Relaxed point defects in KCs4Au4Br (P4/mmm)

Each is one defect in a periodic cell, named by the atoms that it adds and removes. Nearby atoms may have rearranged, and its site needn't be the most stable one. Unless it was free, the lattice is the bulk crystal's, which may come from another functional.

Ca in place of one K atom (Au32Br8CaCs32K7, charge +1), relaxed in r2SCAN+rVV10:
80
Lattice="8.3263 8.3263 0 -8.3263 8.3263 0 0 0 20.5135" pbc="T T T"
K -0.012 12.473 -0.002
Au 2.092 6.234 1.549
Au 6.472 6.488 1.51
Au -6.481 10.168 1.5
Au 6.478 10.167 1.506
Au 1.844 14.805 1.5
Au -2.095 6.23 1.552
Au -2.102 10.419 1.553
Au 2.09 10.424 1.551
Cs 0.003 4.143 3.859
Cs 4.164 4.164 3.851
Cs -4.181 8.322 3.866
Cs -0.002 8.324 3.865
Cs 4.176 8.327 3.864
Cs -0.003 12.507 3.859
Cs 4.166 12.485 3.853
Cs -8.319 8.323 4.072
Au -2.094 6.227 5.938
Au 2.092 6.229 5.939
Au -2.096 10.42 5.937
Au 2.091 10.421 5.938
Au -2.122 2.122 5.973
Au 6.2 6.199 5.975
Au -6.197 10.453 5.977
Au 2.127 14.52 5.978
Cs -0.001 -0.001 8.127
Cs 0 4.17 8.129
Cs 4.163 4.163 8.15
Cs -4.156 8.325 8.126
Cs -0.001 8.326 8.109
Cs 4.154 8.327 8.124
Cs -0.003 12.481 8.128
Cs 4.163 12.486 8.149
Br -2.078 2.078 10.255
Br 2.078 2.077 10.255
Br -6.249 6.248 10.255
Br 6.247 6.25 10.256
Br -2.077 6.251 10.255
Br 2.076 6.253 10.255
Br -2.077 10.401 10.255
Br 2.074 10.402 10.254
Cs -0.002 0.001 12.383
Cs -4.167 4.166 12.359
Cs 0.002 4.173 12.381
Cs 4.162 4.165 12.359
Cs -4.156 8.326 12.385
Cs -0.001 8.327 12.402
Cs 4.155 8.328 12.383
Cs -0.002 12.484 12.382
Au -2.128 2.134 14.531
Au 2.125 2.128 14.534
Au 6.197 6.201 14.533
Au 2.121 14.53 14.536
Au -2.094 6.23 14.571
Au 2.095 6.236 14.571
Au -2.097 10.425 14.571
Au 2.091 10.425 14.571
Cs -0.004 0.006 16.436
Cs 0.003 4.146 16.648
Cs -4.18 8.328 16.644
Cs -0.002 8.33 16.64
Cs 4.179 8.334 16.643
Cs -0.003 12.512 16.646
Cs -4.165 4.167 16.655
Cs 4.161 4.167 16.654
Au -1.849 1.854 19.004
Au -2.093 6.228 18.951
Au 2.095 6.234 18.951
Au -6.489 6.488 19.006
Au 6.479 6.485 19
Au -6.482 10.169 19.007
Au -2.099 10.425 18.952
Au 2.09 10.43 18.951
K -4.169 4.168 20.511
K -0.005 4.185 20.511
K 4.157 4.165 20.51
K -4.141 8.325 20.508
K -0.002 8.33 20.506
K 4.137 8.333 20.507
Ca 8.319 8.329 20.511

Ca in place of one K atom (Au32Br8CaCs32K7, charge -1), relaxed in r2SCAN+rVV10:
80
Lattice="8.3263 8.3263 0 -8.3263 8.3263 0 0 0 20.5135" pbc="T T T"
K -4.173 4.263 0.004
K -0.087 4.317 0.001
K 0.117 8.317 -0.001
K -0.059 12.262 0.007
K -4.026 12.501 0.009
Au -1.86 1.948 1.496
Au 1.827 2.062 1.477
Au 2.158 6.204 1.532
Au -2.129 6.433 1.539
Au -2.154 10.189 1.539
Au 2.193 10.39 1.534
Au 1.615 14.688 1.495
Au -1.63 14.773 1.504
Cs -4.153 4.19 3.792
Cs -0.023 4.205 3.822
Cs -4.279 8.329 3.804
Cs 0.042 8.325 3.837
Cs 4.234 8.318 3.791
Cs -0.016 12.434 3.848
Cs -4.117 12.491 3.789
Cs 0.021 0.035 4.023
Au 2.115 6.228 5.948
Au -2.114 6.283 5.946
Au -2.128 2.127 5.982
Au 2.133 2.174 5.985
Au 6.238 6.243 5.979
Au -2.111 10.37 5.956
Au 2.121 10.417 5.952
Au 2.096 14.522 5.981
Cs 0.009 0.018 8.11
Cs -4.162 4.169 8.131
Cs -0.011 4.187 8.103
Cs -4.179 8.331 8.117
Cs 0.008 8.327 8.097
Cs 4.158 8.33 8.115
Cs -4.147 12.503 8.134
Cs -0.008 12.476 8.105
Br -2.073 2.086 10.26
Br 2.076 2.1 10.259
Br -2.079 6.258 10.258
Br 2.079 6.251 10.26
Br -2.076 10.401 10.259
Br 2.079 10.408 10.261
Br -2.064 14.584 10.26
Br 2.07 14.57 10.259
Cs 0.012 0.012 12.408
Cs -4.16 4.169 12.387
Cs -0.006 4.187 12.417
Cs -4.174 8.329 12.395
Cs 0.008 8.326 12.422
Cs 4.165 8.327 12.403
Cs -4.148 12.502 12.384
Cs -0.004 12.474 12.415
Au 2.139 2.17 14.526
Au 6.201 10.449 14.543
Au 2.11 14.514 14.536
Au -2.094 14.554 14.539
Au 2.122 6.234 14.573
Au -2.112 6.28 14.573
Au -2.119 10.368 14.562
Au 2.127 10.405 14.568
Cs 0.032 0.037 16.491
Cs -4.153 4.184 16.729
Cs -0.02 4.203 16.687
Cs -4.278 8.321 16.705
Cs 0.041 8.323 16.681
Cs 4.238 8.314 16.729
Cs -0.015 12.421 16.659
Cs -4.125 12.482 16.728
Au -1.857 1.956 19.012
Au 1.847 2.083 19.024
Au 2.158 6.194 18.985
Au -2.125 6.423 18.974
Au -2.149 10.201 18.982
Au 2.197 10.399 18.987
Au 1.609 14.672 19.007
Au -1.614 14.76 19.008
Ca 0.036 0.133 20.502
K -4.38 8.286 20.505
K 4.282 8.266 20.51

Ca in place of one K atom (Au32Br8CaCs32K7, atomic moments summing to 0.3 μB), relaxed in r2SCAN+rVV10:
80
Lattice="8.3263 8.3263 0 -8.3263 8.3263 0 0 0 20.5135" pbc="T T T"
K -4.183 4.263 0.003
K -0.078 4.306 0.002
K 0.109 8.316 0
K 4.28 8.259 0
K -0.042 12.272 0.004
K -4.036 12.504 0.002
Au -1.866 1.949 1.504
Au 1.826 2.039 1.492
Au 2.153 6.202 1.536
Au -2.128 6.411 1.542
Au -2.149 10.217 1.533
Au 2.2 10.389 1.537
Au 1.61 14.715 1.503
Au -1.622 14.775 1.51
Cs -4.154 4.189 3.812
Cs -0.021 4.203 3.849
Cs -4.268 8.324 3.836
Cs 4.23 8.314 3.82
Cs -4.13 12.481 3.809
Cs 0.035 8.328 3.856
Cs -0.012 12.433 3.867
Cs 0.014 0.045 4.04
Au 2.122 6.228 5.937
Au -2.111 6.272 5.939
Au -2.117 10.384 5.944
Au 2.129 10.418 5.941
Au -2.133 2.139 5.978
Au 2.134 2.174 5.981
Au -2.101 14.542 5.972
Au 2.105 14.517 5.978
Cs 0.005 0.014 8.111
Cs -4.163 4.173 8.142
Cs -0.005 4.191 8.114
Cs 4.176 4.175 8.144
Cs -4.172 8.33 8.121
Cs 0.007 8.329 8.094
Cs 4.161 8.328 8.117
Cs -0.004 12.473 8.111
Br -2.074 2.087 10.259
Br 2.076 2.096 10.259
Br -2.078 6.262 10.259
Br 2.08 6.255 10.259
Br -2.076 10.399 10.259
Br 2.08 10.406 10.259
Br -2.065 14.582 10.258
Br 2.069 14.573 10.259
Cs 0.007 0.013 12.403
Cs -4.16 4.17 12.374
Cs -0.004 4.188 12.403
Cs -4.17 8.329 12.391
Cs 0.007 8.329 12.422
Cs 4.166 8.326 12.398
Cs -4.149 12.501 12.372
Cs -0.003 12.47 12.406
Au -2.128 2.132 14.542
Au 2.139 2.172 14.531
Au -2.1 14.539 14.545
Au 2.104 14.519 14.543
Au 2.125 6.232 14.58
Au -2.112 6.27 14.576
Au -2.119 10.379 14.569
Au 2.136 10.409 14.577
Cs 0.023 0.042 16.469
Cs -0.009 12.427 16.645
Cs -4.154 4.187 16.706
Cs -0.017 4.203 16.665
Cs -4.265 8.319 16.68
Cs 0.037 8.325 16.66
Cs 4.233 8.307 16.702
Cs -4.132 12.479 16.704
Au -1.861 1.951 19.01
Au 1.842 2.053 19.022
Au 2.154 6.196 18.983
Au -2.124 6.405 18.973
Au -2.146 10.22 18.98
Au 2.203 10.391 18.984
Au 1.604 14.707 19.01
Au -1.608 14.771 19.005
Ca 0.023 0.141 20.511
K -4.362 8.284 20.511
